Relaxed structures: GaAs0.8125P0.1875/Al0.125Ga0.875As on GaAs(001)

Each layer is strained to the substrate's lattice, and an alloy is one quasirandom cell.

A superlattice of the two layers (Al4As44Ga44P4), relaxed in r2SCAN:
96
Lattice="7.9917 0 0 0 7.9917 0 0 0 33.6768" pbc="T T T"
Ga 3.995 0 0.672
Ga 0.002 4.008 0.689
Ga 3.995 3.996 0.674
Ga 0.002 7.98 0.689
As 2.004 4.006 2.093
As 5.988 4.005 2.091
As 2.005 7.982 2.092
As 5.988 7.983 2.091
Ga 1.996 1.998 3.484
Ga 5.996 1.998 3.484
Ga 2.041 5.994 3.522
Ga 5.951 5.994 3.52
As 0 1.998 4.901
As 3.996 1.998 4.88
As 0 5.994 4.898
P 3.996 5.994 4.878
Ga 3.996 4.042 6.241
Ga 3.996 7.946 6.241
Ga 0 3.999 6.311
Ga 0 7.989 6.312
As 2.023 4.005 7.685
As 5.969 4.004 7.685
As 2.023 7.984 7.685
As 5.969 7.984 7.685
Ga 2.053 1.998 9.087
Ga 5.938 1.998 9.088
Ga 2.046 5.994 9.103
Ga 5.945 5.994 9.103
As 0 1.998 10.456
P 3.996 1.998 10.453
As 0 5.994 10.458
P 3.996 5.994 10.458
Ga 3.996 0.002 11.774
Ga 3.996 3.995 11.772
Ga 0 4.002 11.865
Ga 0 7.986 11.865
As 2.027 4.004 13.228
As 5.965 4.004 13.228
As 2.025 7.983 13.23
As 5.966 7.983 13.23
Ga 2.011 1.999 14.62
Ga 5.98 1.999 14.62
Ga 2.059 5.992 14.659
Ga 5.933 5.992 14.661
As 0 1.995 16.016
As 3.995 1.998 16.04
As 0.001 5.994 16.01
P 3.995 5.994 16.039
Ga -0.001 4 17.42
Ga 3.995 4.042 17.402
Ga 3.994 7.946 17.404
Al 7.99 7.985 17.422
As 2.002 4.004 18.824
As 5.987 4.002 18.825
As 2 7.982 18.823
As 5.989 7.984 18.824
Ga 2.007 1.998 20.231
Al 5.984 1.996 20.228
Ga 1.998 5.994 20.244
Ga 5.993 5.993 20.242
As 7.989 1.998 21.634
As 3.997 1.999 21.651
As 0 5.994 21.654
As 3.996 5.993 21.654
Ga 0.002 0.004 23.059
Ga 3.994 0.001 23.064
Ga 0.002 3.992 23.059
Ga 3.994 3.995 23.064
As 1.997 0 24.475
As 5.995 0.001 24.474
As 1.998 3.995 24.474
As 5.994 3.994 24.472
Ga 1.998 1.999 25.887
Ga 5.994 1.999 25.886
Ga 1.997 5.992 25.885
Ga 5.995 5.992 25.885
As 0 1.996 27.298
As 3.996 1.998 27.298
As 0.001 5.996 27.297
As 3.995 5.994 27.298
Ga 3.995 0 28.711
Ga 0 3.997 28.704
Ga 3.996 3.996 28.709
Al -0.001 7.99 28.708
As 1.995 0.003 30.12
As 5.997 0.004 30.12
As 1.997 3.994 30.12
As 5.996 3.991 30.121
Ga 1.994 1.998 31.54
Al 5.999 1.997 31.537
Ga 1.999 5.994 31.527
Ga 5.994 5.993 31.525
As 3.998 2 32.939
As 0.001 5.994 32.938
As 3.996 5.993 32.937
As 7.991 1.998 32.96
